Relaxed structures from a DFT study of Hf on Co's site in Co (P63/mmc)

They can include metastable forms and reference structures, such as a clean host or a free molecule. Learned potentials proposed many of the starting structures, and made any amorphous part.

A periodic cell (Co95Hf, net moment 158.1 μB), relaxed in RPBE:
96
Lattice="10.0649 0 0 -5.0325 8.7165 0 0 0 12.2159" pbc="T T T"
Co 2.609 1.444 1.013
Co 5.036 1.449 1.013
Co 7.463 1.444 1.013
Hf 0.003 1.454 1.013
Co 3.787 3.638 1.013
Co 6.286 3.638 1.013
Co -1.291 3.716 1.013
Co 1.298 3.716 1.013
Co -2.508 5.815 1.013
Co 0.004 5.83 1.013
Co 2.516 5.815 1.013
Co 5.036 5.803 1.013
Co -3.717 7.919 1.013
Co 3.724 7.919 1.013
Co -1.239 7.983 1.013
Co 1.247 7.983 1.013
Co 2.499 2.895 3.027
Co 5.036 2.905 3.05
Co 7.573 2.895 3.027
Co 3.777 5.087 3.05
Co 5.036 7.289 3.027
Co 1.311 0.699 3.15
Co 3.789 0.723 3.059
Co 6.283 0.723 3.059
Co 8.761 0.699 3.15
Co 0.004 2.964 3.15
Co -1.256 5.098 3.059
Co 1.264 5.098 3.059
Co 6.296 5.087 3.05
Co -2.503 7.257 3.059
Co 0.004 7.265 3.061
Co 2.51 7.257 3.059
Co 0.004 1.454 5.091
Co 2.533 1.462 5.107
Co 5.036 1.458 5.093
Co 7.539 1.462 5.107
Co -1.268 3.64 5.107
Co 1.275 3.64 5.107
Co 3.78 3.634 5.075
Co 6.292 3.634 5.075
Co -2.516 5.81 5.092
Co 0.004 5.811 5.092
Co 2.523 5.81 5.092
Co 5.036 5.81 5.075
Co -3.771 7.976 5.107
Co -1.256 7.992 5.093
Co 1.263 7.992 5.093
Co 3.778 7.976 5.107
Co 1.267 0.724 7.121
Co 3.783 0.722 7.12
Co 6.289 0.722 7.121
Co 8.805 0.724 7.121
Co 0.004 2.913 7.121
Co 2.525 2.91 7.121
Co 5.036 2.909 7.12
Co 7.547 2.91 7.121
Co -1.252 5.093 7.121
Co 1.26 5.093 7.12
Co 3.78 5.084 7.12
Co 6.292 5.085 7.121
Co -2.505 7.263 7.121
Co 0.004 7.265 7.12
Co 2.512 7.263 7.121
Co 5.036 7.259 7.121
Co 2.533 1.462 9.135
Co 5.036 1.458 9.149
Co 7.539 1.462 9.135
Co -1.268 3.641 9.135
Co 1.275 3.641 9.135
Co -2.516 5.81 9.149
Co 0.003 5.811 9.149
Co 2.524 5.81 9.149
Co -3.771 7.977 9.135
Co -1.256 7.992 9.149
Co 1.263 7.992 9.149
Co 3.778 7.976 9.135
Co 0.004 1.454 9.151
Co 3.78 3.634 9.167
Co 6.292 3.634 9.166
Co 5.036 5.81 9.166
Co 1.311 0.7 11.092
Co 8.761 0.7 11.092
Co 0.004 2.964 11.092
Co 3.789 0.724 11.182
Co 6.283 0.723 11.182
Co 2.499 2.895 11.214
Co 5.036 2.905 11.191
Co 7.573 2.895 11.214
Co -1.256 5.098 11.182
Co 1.264 5.098 11.182
Co 3.776 5.087 11.191
Co 6.296 5.087 11.191
Co -2.503 7.258 11.182
Co 0.004 7.265 11.18
Co 2.51 7.258 11.182
Co 5.036 7.289 11.214

A periodic cell (Co95Hf, net moment 153.2 μB), relaxed in RPBE:
96
Lattice="10.0649 0 0 -5.0325 8.7165 0 0 0 12.2159" pbc="T T T"
Co 2.605 1.444 1.018
Co 5.032 1.447 1.018
Co 7.46 1.444 1.018
Hf 0 1.453 1.018
Co 3.782 3.636 1.018
Co 6.283 3.636 1.018
Co -1.295 3.713 1.018
Co 1.295 3.713 1.018
Co -2.512 5.814 1.018
Co 0 5.827 1.018
Co 2.512 5.814 1.018
Co 5.032 5.802 1.018
Co -3.722 7.918 1.018
Co 3.722 7.918 1.018
Co -1.245 7.982 1.018
Co 1.245 7.982 1.018
Co 2.495 2.893 3.033
Co 7.57 2.893 3.033
Co 5.032 7.289 3.033
Co 3.785 0.723 3.064
Co 6.28 0.723 3.064
Co 5.032 2.904 3.056
Co -1.26 5.096 3.064
Co 1.261 5.096 3.064
Co 3.773 5.086 3.056
Co 6.292 5.086 3.056
Co -2.508 7.256 3.064
Co 0 7.264 3.066
Co 2.508 7.256 3.064
Co 1.308 0.698 3.155
Co 8.757 0.698 3.155
Co 0 2.963 3.155
Co 0 1.453 5.096
Co 2.529 1.461 5.113
Co 5.032 1.457 5.097
Co 7.536 1.461 5.113
Co -1.271 3.639 5.113
Co 1.271 3.639 5.113
Co 3.776 3.633 5.081
Co 6.289 3.633 5.081
Co -2.52 5.809 5.097
Co 0 5.81 5.098
Co 2.52 5.809 5.097
Co 5.032 5.809 5.081
Co -3.775 7.975 5.113
Co -1.259 7.991 5.098
Co 1.259 7.991 5.098
Co 3.775 7.975 5.113
Co 1.263 0.724 7.126
Co 3.78 0.721 7.126
Co 6.285 0.721 7.126
Co 8.802 0.724 7.126
Co 0 2.911 7.126
Co 2.521 2.908 7.126
Co 5.032 2.908 7.126
Co 7.544 2.908 7.126
Co -1.256 5.092 7.126
Co 1.256 5.092 7.126
Co 3.777 5.083 7.126
Co 6.288 5.083 7.126
Co -2.509 7.262 7.126
Co 0 7.264 7.126
Co 2.509 7.262 7.126
Co 5.032 7.259 7.126
Co 2.529 1.461 9.139
Co 7.536 1.461 9.139
Co -1.271 3.639 9.139
Co 1.271 3.639 9.139
Co -3.775 7.975 9.139
Co 3.775 7.975 9.139
Co 0 1.453 9.156
Co 5.032 1.457 9.154
Co 3.776 3.633 9.171
Co 6.289 3.633 9.171
Co -2.52 5.809 9.154
Co 0 5.81 9.154
Co 2.52 5.809 9.154
Co 5.032 5.809 9.171
Co -1.259 7.991 9.154
Co 1.259 7.991 9.154
Co 1.308 0.698 11.097
Co 8.757 0.698 11.097
Co 0 2.963 11.097
Co 3.785 0.723 11.188
Co 6.28 0.723 11.188
Co 2.495 2.893 11.219
Co 5.032 2.904 11.196
Co 7.57 2.893 11.219
Co -1.26 5.096 11.188
Co 1.261 5.096 11.188
Co 3.773 5.086 11.196
Co 6.292 5.086 11.196
Co -2.508 7.256 11.188
Co 0 7.264 11.186
Co 2.508 7.256 11.188
Co 5.032 7.289 11.219

A periodic cell (Co95Hf, net moment 146.4 μB), relaxed in PBEsol:
96
Lattice="9.825 0 0 -4.9125 8.5087 0 0 0 11.9028" pbc="T T T"
Hf 0 1.418 0.992
Co 2.54 1.412 0.992
Co 4.912 1.412 0.992
Co 7.285 1.412 0.992
Co 3.691 3.549 0.992
Co 6.134 3.549 0.992
Co -1.264 3.621 0.992
Co 1.264 3.621 0.992
Co -2.451 5.675 0.992
Co 0 5.684 0.992
Co 2.451 5.675 0.992
Co 4.912 5.665 0.992
Co -3.637 7.73 0.992
Co 3.637 7.73 0.992
Co -1.218 7.794 0.992
Co 1.218 7.794 0.992
Co 3.695 0.706 2.986
Co 6.13 0.706 2.986
Co 2.438 2.826 2.96
Co 4.912 2.834 2.977
Co 7.387 2.826 2.96
Co -1.231 4.974 2.986
Co 1.231 4.974 2.986
Co 3.683 4.964 2.977
Co 6.142 4.964 2.977
Co -2.449 7.083 2.986
Co 0 7.091 2.984
Co 2.449 7.083 2.986
Co 4.912 7.112 2.96
Co 1.276 0.682 3.068
Co 8.549 0.682 3.068
Co 0 2.891 3.068
Co 0 1.418 4.964
Co 2.469 1.425 4.981
Co 4.912 1.422 4.966
Co 7.356 1.425 4.981
Co 3.686 3.546 4.952
Co 6.139 3.546 4.952
Co -1.24 3.553 4.981
Co 1.24 3.553 4.981
Co -2.46 5.67 4.966
Co 0 5.672 4.966
Co 2.46 5.67 4.966
Co 4.912 5.671 4.952
Co -3.684 7.786 4.981
Co -1.229 7.8 4.966
Co 1.229 7.8 4.966
Co 3.684 7.786 4.981
Co 1.231 0.707 6.943
Co 3.689 0.705 6.943
Co 6.136 0.705 6.943
Co 8.594 0.707 6.943
Co 0 2.84 6.943
Co 2.46 2.839 6.943
Co 4.912 2.839 6.943
Co 7.365 2.839 6.943
Co -1.226 4.97 6.943
Co 1.226 4.97 6.943
Co 3.687 4.962 6.943
Co 6.138 4.962 6.943
Co -2.45 7.089 6.943
Co 0 7.091 6.943
Co 2.45 7.089 6.943
Co 4.912 7.086 6.943
Co 0 1.418 8.923
Co 2.469 1.425 8.906
Co 4.912 1.422 8.921
Co 7.356 1.425 8.906
Co 3.686 3.546 8.935
Co 6.139 3.546 8.935
Co -1.24 3.553 8.906
Co 1.24 3.553 8.906
Co -2.46 5.67 8.921
Co 0 5.672 8.921
Co 2.46 5.67 8.921
Co 4.912 5.671 8.935
Co -3.684 7.786 8.906
Co -1.229 7.8 8.921
Co 1.229 7.8 8.921
Co 3.684 7.786 8.906
Co 1.276 0.682 10.818
Co 8.549 0.682 10.818
Co 0 2.891 10.818
Co 3.695 0.706 10.9
Co 6.13 0.706 10.9
Co 2.438 2.826 10.926
Co 4.912 2.834 10.91
Co 7.387 2.826 10.926
Co -1.231 4.974 10.9
Co 1.231 4.974 10.9
Co 3.683 4.964 10.91
Co 6.142 4.964 10.91
Co -2.449 7.083 10.9
Co 0 7.091 10.903
Co 2.449 7.083 10.9
Co 4.912 7.112 10.926
